Relaxed structures from a DFT study of Mo(cyclo[C(CH2)CHCHCHCHCH]) adsorbed on Mo(110)

They can include metastable forms and reference structures, such as a clean host or a free molecule. Learned potentials proposed many of the starting structures, and made any amorphous part.

A slab (C7H7Mo65), relaxed in rev-vdW-DF2 with the first 32 atoms held:
79
Lattice="10.9074 0 0 -3.6358 10.2836 0 0 0 22.5" pbc="T T F"
Mo 0 0 6
Mo 2.727 0 6
Mo 5.454 0 6
Mo 8.181 0 6
Mo -0.909 2.571 6
Mo 1.818 2.571 6
Mo 4.545 2.571 6
Mo 7.272 2.571 6
Mo -1.818 5.142 6
Mo 0.909 5.142 6
Mo 3.636 5.142 6
Mo 6.363 5.142 6
Mo -2.727 7.713 6
Mo 0 7.713 6
Mo 2.727 7.713 6
Mo 5.454 7.713 6
Mo 0.909 1.285 8.226
Mo 3.636 1.285 8.226
Mo 6.363 1.285 8.226
Mo 9.089 1.285 8.226
Mo 0 3.856 8.226
Mo 2.727 3.856 8.226
Mo 5.454 3.856 8.226
Mo 8.181 3.856 8.226
Mo -0.909 6.427 8.226
Mo 1.818 6.427 8.226
Mo 4.545 6.427 8.226
Mo 7.272 6.427 8.226
Mo -1.818 8.998 8.226
Mo 0.909 8.998 8.226
Mo 3.636 8.998 8.226
Mo 6.363 8.998 8.226
Mo 1.806 2.557 10.446
Mo 7.261 2.579 10.449
Mo -1.8 5.158 10.425
Mo 5.464 7.721 10.45
Mo 1.806 10.257 10.428
Mo 0.003 0 10.473
Mo -0.904 2.577 10.469
Mo 4.527 2.572 10.479
Mo 0.926 5.131 10.478
Mo 3.654 5.145 10.456
Mo 6.369 5.157 10.466
Mo 0 7.716 10.457
Mo 2.741 7.7 10.477
Mo 8.176 7.718 10.48
Mo -0.912 10.282 10.475
Mo 4.544 10.267 10.467
Mo 3.683 1.238 12.607
Mo 0.913 1.282 12.639
Mo 6.399 1.266 12.641
Mo -0.03 3.881 12.621
Mo -0.902 6.41 12.59
Mo 1.747 6.455 12.61
Mo 7.273 6.458 12.595
Mo -1.808 9.006 12.607
Mo 0.928 9.006 12.602
Mo 3.662 8.985 12.613
Mo 6.357 9.012 12.628
Mo 9.118 1.245 12.651
Mo 2.713 3.812 12.693
Mo 8.19 3.841 12.653
Mo 4.54 6.381 12.707
Mo 5.469 3.862 12.778
Mo 7.23 2.594 14.459
C 1.331 3.286 14.532
C 2.724 5.408 14.614
C 3.826 3.199 14.785
C 2.609 3.969 14.829
H 1.798 5.995 14.832
H 0.443 3.883 14.857
C 5.189 5.306 14.892
C 3.987 6.093 14.874
H 1.272 2.266 14.96
C 5.147 3.836 14.961
H 3.762 2.136 15.07
H 6.094 5.775 15.289
H 3.974 7.057 15.386
H 5.766 3.393 15.8

A slab (C7H7Mo65), relaxed in rev-vdW-DF2 with the first 32 atoms held:
79
Lattice="10.9074 0 0 -3.6358 10.2836 0 0 0 22.5" pbc="T T F"
Mo 0 0 6
Mo 2.727 0 6
Mo 5.454 0 6
Mo 8.181 0 6
Mo -0.909 2.571 6
Mo 1.818 2.571 6
Mo 4.545 2.571 6
Mo 7.272 2.571 6
Mo -1.818 5.142 6
Mo 0.909 5.142 6
Mo 3.636 5.142 6
Mo 6.363 5.142 6
Mo -2.727 7.713 6
Mo 0 7.713 6
Mo 2.727 7.713 6
Mo 5.454 7.713 6
Mo 0.909 1.285 8.226
Mo 3.636 1.285 8.226
Mo 6.363 1.285 8.226
Mo 9.089 1.285 8.226
Mo 0 3.856 8.226
Mo 2.727 3.856 8.226
Mo 5.454 3.856 8.226
Mo 8.181 3.856 8.226
Mo -0.909 6.427 8.226
Mo 1.818 6.427 8.226
Mo 4.545 6.427 8.226
Mo 7.272 6.427 8.226
Mo -1.818 8.998 8.226
Mo 0.909 8.998 8.226
Mo 3.636 8.998 8.226
Mo 6.363 8.998 8.226
Mo 0.904 5.107 10.434
Mo 3.618 5.152 10.436
Mo 2.749 7.726 10.446
Mo 5.484 7.737 10.436
Mo 0.003 0 10.458
Mo 2.72 0.001 10.464
Mo 5.447 0.007 10.481
Mo 8.182 0.013 10.462
Mo -0.905 2.557 10.479
Mo 1.833 2.556 10.454
Mo 4.541 2.593 10.476
Mo 7.275 2.566 10.466
Mo 6.368 5.136 10.472
Mo 9.084 5.142 10.456
Mo -2.717 7.713 10.463
Mo -0.003 7.716 10.452
Mo 6.403 1.211 12.647
Mo 9.059 1.255 12.614
Mo 8.179 3.823 12.624
Mo -0.034 3.897 12.594
Mo 5.506 3.867 12.611
Mo -0.965 6.428 12.632
Mo 4.603 6.41 12.643
Mo 7.319 6.41 12.625
Mo 1.711 6.462 12.599
Mo 3.661 8.927 12.64
Mo -1.817 8.994 12.595
Mo 6.357 8.979 12.585
Mo 0.914 1.304 12.696
Mo 3.675 1.281 12.692
Mo 0.931 9.01 12.664
Mo 2.748 3.929 12.753
Mo 3.051 6.094 14.467
C 4.706 0.495 14.564
C 1.245 3.084 14.633
C 2.201 0.8 14.824
C 3.545 1.35 14.839
C 3.713 2.792 14.757
H 5.68 0.897 14.924
C 1.054 1.657 14.893
H 0.381 3.722 14.919
C 2.572 3.699 14.903
H 0.959 9.724 14.908
H 4.695 3.175 15.076
H -1.544 10.036 15.137
H 0.148 1.314 15.395
H 2.618 4.423 15.768

A slab (C7H7Mo65), relaxed in rev-vdW-DF2 with the first 32 atoms held:
79
Lattice="10.9074 0 0 -3.6358 10.2836 0 0 0 22.5" pbc="T T F"
Mo 0 0 6
Mo 2.727 0 6
Mo 5.454 0 6
Mo 8.181 0 6
Mo -0.909 2.571 6
Mo 1.818 2.571 6
Mo 4.545 2.571 6
Mo 7.272 2.571 6
Mo -1.818 5.142 6
Mo 0.909 5.142 6
Mo 3.636 5.142 6
Mo 6.363 5.142 6
Mo -2.727 7.713 6
Mo 0 7.713 6
Mo 2.727 7.713 6
Mo 5.454 7.713 6
Mo 0.909 1.285 8.226
Mo 3.636 1.285 8.226
Mo 6.363 1.285 8.226
Mo 9.089 1.285 8.226
Mo 0 3.856 8.226
Mo 2.727 3.856 8.226
Mo 5.454 3.856 8.226
Mo 8.181 3.856 8.226
Mo -0.909 6.427 8.226
Mo 1.818 6.427 8.226
Mo 4.545 6.427 8.226
Mo 7.272 6.427 8.226
Mo -1.818 8.998 8.226
Mo 0.909 8.998 8.226
Mo 3.636 8.998 8.226
Mo 6.363 8.998 8.226
Mo 1.814 2.537 10.45
Mo 4.528 2.583 10.441
Mo 0.901 5.142 10.449
Mo 3.669 5.15 10.442
Mo 2.721 7.715 10.447
Mo 5.458 0 10.476
Mo 8.184 0.006 10.451
Mo 10.899 0 10.459
Mo 7.247 2.567 10.471
Mo 9.986 2.574 10.473
Mo 6.383 5.12 10.453
Mo 9.075 5.151 10.471
Mo -2.721 7.722 10.453
Mo 0.007 7.703 10.459
Mo 5.471 7.711 10.479
Mo -0.921 10.248 10.454
Mo 6.385 1.242 12.618
Mo 9.137 1.248 12.614
Mo 0.941 1.315 12.646
Mo 3.666 1.262 12.64
Mo 0.014 3.851 12.636
Mo 2.662 3.94 12.621
Mo -0.865 6.372 12.611
Mo 4.486 6.448 12.579
Mo 1.791 6.482 12.631
Mo -1.774 9.011 12.573
Mo 0.936 8.965 12.636
Mo 3.648 9 12.603
Mo 6.323 9.009 12.632
Mo 8.243 3.792 12.726
Mo 7.294 6.444 12.69
Mo 5.471 3.829 12.776
Mo 3.615 2.881 14.465
C 5.795 5.717 14.585
C 7.184 7.848 14.583
C 8.27 5.606 14.783
H 4.893 6.325 14.838
C 7.072 6.401 14.826
C 6.924 3.509 14.874
C 8.217 4.154 14.915
C 5.676 4.271 14.915
H 6.283 8.425 14.897
H -2.805 8.286 15.007
H -1.693 6.096 15.074
H 6.884 2.486 15.262
H 9.035 3.64 15.424
H 4.992 4.029 15.771
